Relaxed surfaces of Tl2Ba3Mo3Re2O20 (I41/a)

Miller indices refer to the conventional cell with roughly a = 5.7 Å, c = 64.7 Å. A slab's termination, or an adsorbate's site, needn't be the most stable one. Unless it was free, the lattice is the bulk crystal's, which may come from another functional.

A (001) slab (6 Ba, 6 Mo, 40 O, 4 Re and 4 Tl atoms), relaxed in r2SCAN:
60
Lattice="5.6667 0 0 0 5.6667 0 0 0 46.6119" pbc="T T F"
O 2.213 3.009 7.964
O 3.453 5.491 7.964
Tl 0 1.417 8.933
Re 2.833 4.25 8.97
O 4.136 3.589 9.93
O 1.53 4.911 9.93
O 4.115 0.707 11.095
O 1.552 2.126 11.095
Mo 2.833 1.417 12.089
Ba 0 4.25 12.11
O 2.126 0.112 13.069
O 3.541 2.721 13.069
O 4.97 0.121 14.267
O 0.697 2.713 14.267
Ba 2.833 4.25 15.242
Mo 0 1.417 15.255
O 1.3 0.713 16.237
O 4.367 2.12 16.237
O 1.304 3.52 17.401
O 4.363 4.98 17.401
Ba 2.833 1.417 18.388
Mo 0 4.25 18.371
O 4.943 2.988 19.373
O 0.724 5.512 19.373
O 2.196 2.957 20.614
O 3.471 5.543 20.614
Tl 0 1.417 21.59
Re 2.833 4.25 21.585
O 4.088 3.631 22.591
O 1.579 4.869 22.591
O 4.088 0.798 24.021
O 1.579 2.035 24.021
Re 2.833 1.417 25.027
Tl 0 4.25 25.022
O 2.196 0.124 25.998
O 3.471 2.709 25.998
O 4.943 0.155 27.239
O 0.724 2.678 27.239
Mo 0 1.417 28.241
Ba 2.833 4.25 28.224
O 1.304 0.687 29.211
O 4.363 2.146 29.211
O 1.3 3.546 30.375
O 4.367 4.954 30.375
Ba 2.833 1.417 31.37
Mo 0 4.25 31.357
O 4.97 2.954 32.345
O 0.697 5.546 32.345
O 2.126 2.946 33.543
O 3.541 5.554 33.543
Ba 0 1.417 34.501
Mo 2.833 4.25 34.523
O 4.115 3.541 35.517
O 1.552 4.959 35.517
O 4.136 0.756 36.682
O 1.53 2.078 36.682
Re 2.833 1.417 37.642
Tl 0 4.25 37.679
O 2.213 0.176 38.647
O 3.453 2.658 38.647

A (105) slab (12 Ba, 12 Mo, 80 O, 8 Re and 8 Tl atoms), relaxed in r2SCAN with the first 56 atoms held:
120
Lattice="5.6667 0 0 -2.8333 35.2223 0 0 0 24.9632" pbc="T T F"
O 0.162 13.214 10.33
O 2.946 20.46 10.298
O -2.71 34.527 10.389
Mo 4.25 5.102 10.536
Re 1.417 12.044 10.491
Mo 1.417 26.147 10.497
Mo -1.417 19.279 10.575
Re -1.417 33.382 10.581
O 0.799 30.642 10.748
O 3.526 9.514 10.759
O 3.546 23.665 10.822
O 0.688 2.601 10.862
O 0.78 16.71 10.858
O 3.546 3.678 11.326
O 0.78 10.635 11.284
O 3.526 17.855 11.328
O 0.688 24.734 11.301
O -2.034 31.956 11.325
O 2.672 12.717 11.461
O -0.121 5.722 11.577
O -0.113 19.874 11.632
O 2.679 26.772 11.562
O -0.124 34.015 11.555
Ba 1.417 7.977 11.799
Ba 1.417 22.143 11.833
Tl -1.417 29.092 11.791
Ba 4.25 1.088 11.867
Tl 4.25 15.194 11.875
Ba 1.417 3.962 13.13
Tl 4.25 10.911 13.088
Ba -1.417 25.018 13.096
Ba 1.417 18.129 13.164
Tl 1.417 32.236 13.172
O 2.946 6.231 13.331
O 2.954 20.384 13.386
O 0.124 27.313 13.409
O -2.679 34.555 13.401
O 0.162 13.389 13.502
O 4.974 8.251 13.635
O -0.713 22.428 13.638
O 2.034 29.372 13.638
O 2.145 1.371 13.662
O 2.053 15.471 13.679
O 4.954 2.441 14.141
O 2.053 9.396 14.105
O 2.145 23.504 14.101
O -0.693 16.591 14.204
O -0.799 30.686 14.215
Mo 4.25 6.826 14.388
Mo -1.417 21.004 14.427
Re 1.417 27.946 14.382
Re 1.417 14.061 14.472
Mo -1.417 35.181 14.466
O 2.672 12.892 14.633
O 2.71 26.8 14.575
O -0.113 5.645 14.665
Tl 1.465 34.943 7.988
O 3.187 8.31 8.111
Tl 4.295 13.008 8.051
O 0.362 1.527 8.205
Ba 1.478 6.258 8.203
Ba 1.444 20.381 8.235
O 3.107 22.487 8.171
O 0.095 29.57 8.186
O 0.155 15.709 8.297
Ba -1.388 27.215 8.283
O 1.912 31.713 8.402
O -0.786 10.618 8.483
O 2.025 17.807 8.494
O -0.81 24.733 8.452
O 2.087 3.773 8.565
O 4.938 4.846 8.948
O 2.062 11.714 8.925
O 2.1 25.901 8.89
O -0.701 18.964 8.998
O -0.796 32.984 9.035
Re 1.358 30.281 9.149
Mo 4.299 9.131 9.206
Mo -1.401 23.27 9.236
O 2.688 29.147 9.227
Mo 1.496 2.286 9.296
Re 1.403 16.37 9.263
O 2.659 15.193 9.379
O 2.855 1.138 9.548
O 0.038 8.034 9.476
O -0.023 22.145 9.455
O 2.932 6.293 10.349
O 0.125 27.359 10.307
O -0.098 19.813 14.614
O -0.125 33.969 14.657
O -0.022 24.967 15.415
O 2.856 3.96 15.508
O 2.795 18.072 15.488
O 0.174 10.913 15.584
Mo 4.234 2.836 15.727
Re 1.43 9.736 15.7
Mo 1.337 23.82 15.667
O 2.979 32.181 15.736
Mo 4.201 16.975 15.757
Re -1.358 31.047 15.814
O 0.796 28.344 15.928
O 3.534 7.142 15.966
O 0.771 14.391 16.038
O 3.562 21.259 16.015
O 0.734 0.204 16.074
O 0.746 22.332 16.398
O 3.643 1.373 16.511
O 0.808 8.299 16.469
O 3.62 15.487 16.48
O -1.912 29.615 16.561
Ba 1.389 5.725 16.729
O 2.679 10.397 16.666
Ba 1.388 34.113 16.68
O -0.273 3.619 16.792
Ba 1.355 19.847 16.76
O 2.472 24.578 16.758
O -0.095 31.757 16.777
Tl 4.205 13.098 16.912
O -0.353 17.796 16.853
Tl -1.465 26.385 16.975

A (118) slab (18 Ba, 18 Mo, 120 O, 12 Re and 12 Tl atoms), relaxed in r2SCAN with the first 80 atoms held:
180
Lattice="8.0139 0 0 4.0069 36.0112 0 0 0 28.897" pbc="T T F"
O 6.548 25.211 12.093
Mo 7.012 31.193 12.116
Ba 11.019 31.193 12.116
O 8.597 12.041 12.205
O 3.412 10.615 12.442
Ba 5.009 27.489 12.512
Mo 9.016 27.5 12.517
O 7.611 35.612 12.501
O 10.453 28.549 12.585
O 9.422 33.377 12.569
O 8.45 15.301 12.712
O 6.631 17.51 12.696
O 5.688 22.632 12.839
Tl 3.005 23.727 12.88
Re 7.012 23.733 12.883
O 3.456 2.952 12.982
O 0.551 4.525 13.044
Tl 5.009 19.761 13.146
Re 9.016 19.754 13.143
O 2.326 20.856 13.187
O 9.397 25.978 13.33
O 7.578 28.187 13.314
O 5.575 14.939 13.441
O 8.417 7.875 13.525
O 6.605 10.111 13.456
Ba 3.005 15.999 13.513
Mo 7.012 15.988 13.508
O 4.602 32.873 13.583
O 7.431 31.446 13.821
Ba 5.009 12.295 13.91
Mo 9.016 12.295 13.91
O 9.48 18.277 13.932
O 2.416 13.365 13.974
O 7.692 20.455 13.994
O 0.363 0.194 14.089
O 6.562 2.347 14.199
O 5.608 7.536 14.207
Ba 3.005 8.592 14.306
Mo 7.012 8.602 14.312
O 4.627 25.445 14.402
O 7.476 23.996 14.537
Re 1.002 4.836 14.677
Tl 5.009 4.83 14.674
O 2.366 5.913 14.694
O 1.42 10.783 14.737
O 7.602 12.992 14.724
Tl 3.005 0.863 14.94
Re 7.012 0.857 14.937
O 4.419 28.712 14.89
O 10.601 30.921 14.877
O 9.655 35.792 14.92
O 4.545 17.708 15.076
O 7.393 16.26 15.211
Mo 5.009 33.102 15.302
Ba 9.016 33.113 15.307
O 1.452 3.346 15.415
O 6.413 34.168 15.406
O 7.651 5.5 15.525
O 4.329 21.25 15.62
O 9.605 28.34 15.64
O 10.555 23.427 15.682
Ba 7.012 29.409 15.704
Mo 11.019 29.409 15.704
O 4.59 10.258 15.793
O 7.419 8.831 16.03
Mo 5.009 25.716 16.106
Ba 9.016 25.706 16.1
O 11.618 33.829 16.089
O 6.446 26.766 16.173
O 5.416 31.594 16.158
O 4.443 13.517 16.3
O 2.624 15.726 16.284
O 9.695 20.849 16.427
Tl 7.012 21.944 16.468
Re 3.005 21.95 16.471
O 7.463 1.169 16.57
O 4.558 2.741 16.632
Re 5.009 17.971 16.731
Tl 9.016 17.977 16.734
O 6.333 19.072 16.775
O 4.835 21.533 7.89
O 4.187 24.665 8.301
O 10.543 26.894 8.279
O 4.766 13.716 8.746
O 4.405 17.26 9.238
Re 2.997 25.526 9.184
O 2.575 19.437 9.308
Tl 7.246 25.597 9.293
O 4.473 6.379 9.408
O 9.617 24.496 9.438
Re 5.155 21.749 9.546
Tl 9.276 21.661 9.549
O 6.384 22.955 9.74
O 9.511 16.796 9.79
O 4.336 9.739 9.937
O 2.495 11.95 9.989
Ba 6.899 17.748 10.035
Mo 2.941 17.874 9.994
O 8.756 34.586 10.082
O 5.768 20.245 10.199
Mo 5.127 14.096 10.365
Ba 9.2 14.175 10.405
O 6.574 15.177 10.35
O 3.701 22.228 10.381
O 4.295 2.075 10.452
O 1.487 9.349 10.627
O 2.485 4.206 10.655
Mo 2.926 10.415 10.731
O 3.708 26.016 10.711
Ba 6.908 10.296 10.817
O 8.599 27.124 10.862
Re 4.933 6.631 11.024
Tl 1.03 6.741 11.032
O 6.309 7.71 11.075
O 5.647 12.589 11.19
O 3.654 14.775 11.156
O 1.603 1.597 11.271
Tl 6.855 2.52 11.348
Re 2.959 2.705 11.341
O 8.457 30.598 11.322
O 6.479 32.698 11.37
O 8.53 19.499 11.495
O 5.425 5.117 11.695
O 3.3 18.057 11.73
Mo 9.075 34.918 11.727
Ba 5.214 34.954 11.843
O 10.554 35.946 11.82
O 3.565 7.248 11.922
O 5.586 30.085 11.98
O 8.345 23.021 12.054
O 2.317 8.286 16.945
O 5.406 24.208 16.941
O 3.561 26.396 16.892
Ba 6.914 14.183 17.023
O 4.277 6.093 17.149
O 1.486 13.206 17.14
Mo 3.001 14.213 17.128
O 8.65 31.089 17.117
Ba 9.145 10.621 17.413
O 3.441 29.658 17.403
Mo 5.082 10.512 17.493
O 5.527 16.504 17.494
O 6.519 11.603 17.599
O 3.68 18.648 17.585
Ba 6.749 6.752 17.739
O 8.444 34.452 17.683
O 1.368 5.702 17.825
O 8.697 23.629 17.835
O 2.595 0.579 17.938
Mo 2.789 6.807 17.857
O 3.531 22.238 18.095
Re 5.016 2.985 18.284
Tl 1.101 3.148 18.293
O 5.535 8.994 18.253
O 3.666 11.147 18.299
O 6.347 4.12 18.377
O 6.367 29.141 18.424
O 8.303 26.927 18.453
O 5.688 34.004 18.526
Tl 10.98 34.989 18.582
Re 7.079 35.064 18.591
O 3.433 14.586 18.736
Mo 9.081 31.32 18.841
Ba 5.082 31.418 18.792
O 5.522 1.49 18.964
O 10.518 32.384 18.963
O 3.657 3.576 19.163
Ba 10.772 27.572 19.185
O 5.366 26.579 19.28
Mo 6.845 27.622 19.25
O 3.071 7.251 19.48
Mo 8.984 23.877 19.587
Ba 4.922 24.056 19.585
O 9.494 29.8 19.617
O 7.656 32.01 19.598
O 10.404 25.014 19.806
O 7.541 35.297 20.21
O 9.423 22.383 20.294
O 7.433 24.385 20.286
O 7.23 27.999 20.865

A (116) slab (18 Ba, 18 Mo, 120 O, 12 Re and 12 Tl atoms), relaxed in r2SCAN with the first 75 atoms held:
180
Lattice="8.0139 0 0 0 34.4153 0 0 0 29.038" pbc="T T F"
O 1.452 14.969 12.081
O 7.419 20.488 12.121
O 6.594 6.523 12.425
O 0.621 1.026 12.524
Mo 1.002 8.736 12.621
Ba 5.009 8.747 12.625
O 2.406 9.807 12.613
Mo 3.005 25.944 12.621
Ba 7.012 25.955 12.625
O 3.685 30.436 12.638
O 0.412 4.327 12.669
O 1.568 24.893 12.663
O 5.473 28.264 12.804
O 3.469 34.015 12.81
O 2.598 20.092 13.182
O 7.611 9.541 13.328
Ba 3.005 5.105 13.405
Mo 7.012 5.105 13.405
O 4.558 14.494 13.354
Ba 1.002 22.313 13.405
Mo 5.009 22.313 13.405
O 6.422 23.383 13.358
O 5.598 4.035 13.453
O 7.463 12.923 13.457
O 4.41 17.877 13.483
O 1.409 7.325 13.629
O 0.538 27.818 14.001
O 6.548 33.569 14.007
O 2.439 2.525 14.148
O 3.595 23.09 14.142
Mo 1.002 1.474 14.19
Ba 5.009 1.463 14.186
O 1.601 17.61 14.198
Mo 3.005 18.682 14.19
Ba 7.012 18.671 14.186
O 0.322 31.397 14.173
O 3.386 26.391 14.287
O 5.427 20.895 14.386
O 4.602 6.93 14.69
O 2.555 12.449 14.73
O 4.37 10.296 14.845
O 7.578 2.241 14.91
Tl 1.002 14.968 14.944
Re 5.009 14.974 14.946
O 6.373 16.046 14.851
Tl 3.005 32.175 14.944
Re 7.012 32.182 14.946
O 5.688 31.082 15.017
O 7.431 5.535 15.075
O 1.383 0.045 15.156
O 6.631 25.973 15.409
O 0.583 20.483 15.491
O 2.326 29.351 15.548
Re 3.005 11.044 15.619
Tl 7.012 11.05 15.622
Re 1.002 28.251 15.619
Tl 5.009 28.258 15.622
O 1.641 9.971 15.715
O 3.644 15.722 15.72
O 0.436 23.777 15.655
O 5.459 13.569 15.836
O 3.412 19.088 15.876
O 2.587 5.123 16.18
O 4.627 34.042 16.279
O 4.419 2.927 16.423
Ba 1.002 7.347 16.38
Mo 5.009 7.336 16.375
O 6.413 8.408 16.368
O 5.575 23.493 16.418
Mo 7.012 24.544 16.375
Ba 3.005 24.555 16.38
O 7.692 29.037 16.393
O 1.466 26.864 16.559
O 7.476 32.615 16.564
O 6.605 18.693 16.937
O 0.776 23.174 8.121
O 6.575 28.817 8.092
O 0.558 26.831 8.311
O 2.786 7.851 8.819
O 5.604 26.247 8.846
O 4.713 2.26 8.94
Mo 7.017 27.405 8.95
Ba 3.068 27.226 8.978
O 4.692 5.822 9.091
O 6.52 21.512 9.525
O 2.64 24.754 9.547
O 0.534 15.878 9.619
O 1.721 5.329 9.653
Mo 3.166 6.452 9.723
O 0.357 19.316 9.741
Mo 1.163 23.717 9.688
Ba 5.249 23.774 9.747
Ba 7.249 6.298 9.764
O 2.469 0.488 10.257
O 6.691 3.808 10.311
O 4.451 29.177 10.272
Mo 6.954 20.078 10.443
O 7.719 24.488 10.411
O 4.278 32.757 10.428
Mo 5.165 2.835 10.48
Ba 1.24 2.86 10.545
O 5.514 19.009 10.459
Ba 2.926 19.99 10.543
O 1.651 22.295 10.665
O 7.298 27.833 10.668
O 0.527 8.217 11.007
O 0.243 11.764 11.029
O 6.459 13.907 11.021
Tl 5.054 16.468 11.128
O 2.328 17.453 11.102
O 3.715 3.626 11.208
Re 0.961 16.367 11.189
Re 2.964 33.542 11.207
Tl 6.925 33.569 11.165
O 1.636 32.446 11.323
O 3.51 6.945 11.422
O 5.568 1.418 11.486
O 2.603 27.352 11.631
O 4.577 21.885 11.743
O 6.32 30.749 11.746
Re 4.995 29.641 11.847
Tl 0.934 29.665 11.844
O 5.574 11.384 11.929
Tl 2.796 12.357 11.893
Re 6.933 12.487 11.864
O 4.453 25.183 11.908
O 7.584 17.089 11.966
Ba 7.004 3.657 17.111
O 3.611 8.11 17.141
O 0.684 13.062 17.115
Ba 5.195 20.977 17.062
O 2.54 21.991 17.136
O 1.584 2.634 17.244
Mo 3.012 3.714 17.171
O 3.47 11.507 17.209
Mo 1.105 20.896 17.154
O 0.353 16.383 17.275
O 5.433 5.932 17.385
Ba 1.188 0.113 17.848
Ba 2.791 17.19 17.825
Mo 6.934 17.237 17.941
O 7.719 21.63 17.905
O 4.316 30.032 17.944
O 2.242 32.014 17.949
Mo 5.102 0.004 17.952
O 6.573 1.066 17.97
O 5.435 16.236 17.973
O 7.426 25.09 17.98
O 4.322 26.21 17.997
O 1.573 19.469 18.069
O 0.461 5.523 18.295
O 0.28 8.88 18.615
O 6.581 11.128 18.628
O 3.676 0.722 18.69
Re 1.066 13.514 18.741
Tl 5.144 13.697 18.707
O 1.639 29.358 18.67
Re 2.865 30.581 18.739
Tl 6.744 30.702 18.743
O 3.493 4.225 18.773
O 2.396 14.653 18.757
O 5.474 32.933 18.794
O 6.406 27.856 19.138
Re 6.958 9.651 19.441
Tl 0.77 26.798 19.389
O 5.505 8.68 19.492
Tl 2.764 9.567 19.487
O 7.685 14.2 19.487
O 7.273 17.744 19.534
Re 5.014 26.85 19.477
O 1.539 12.114 19.62
Mo 0.751 5.897 20.035
Ba 4.694 6.176 19.988
O 2.201 6.976 20.191
O 3.811 27.789 20.258
O 3.199 30.955 20.365
O 5.476 25.578 20.516
O 7.247 6.583 20.646
O 1.032 4.424 20.859
O 7.447 10.028 21.026
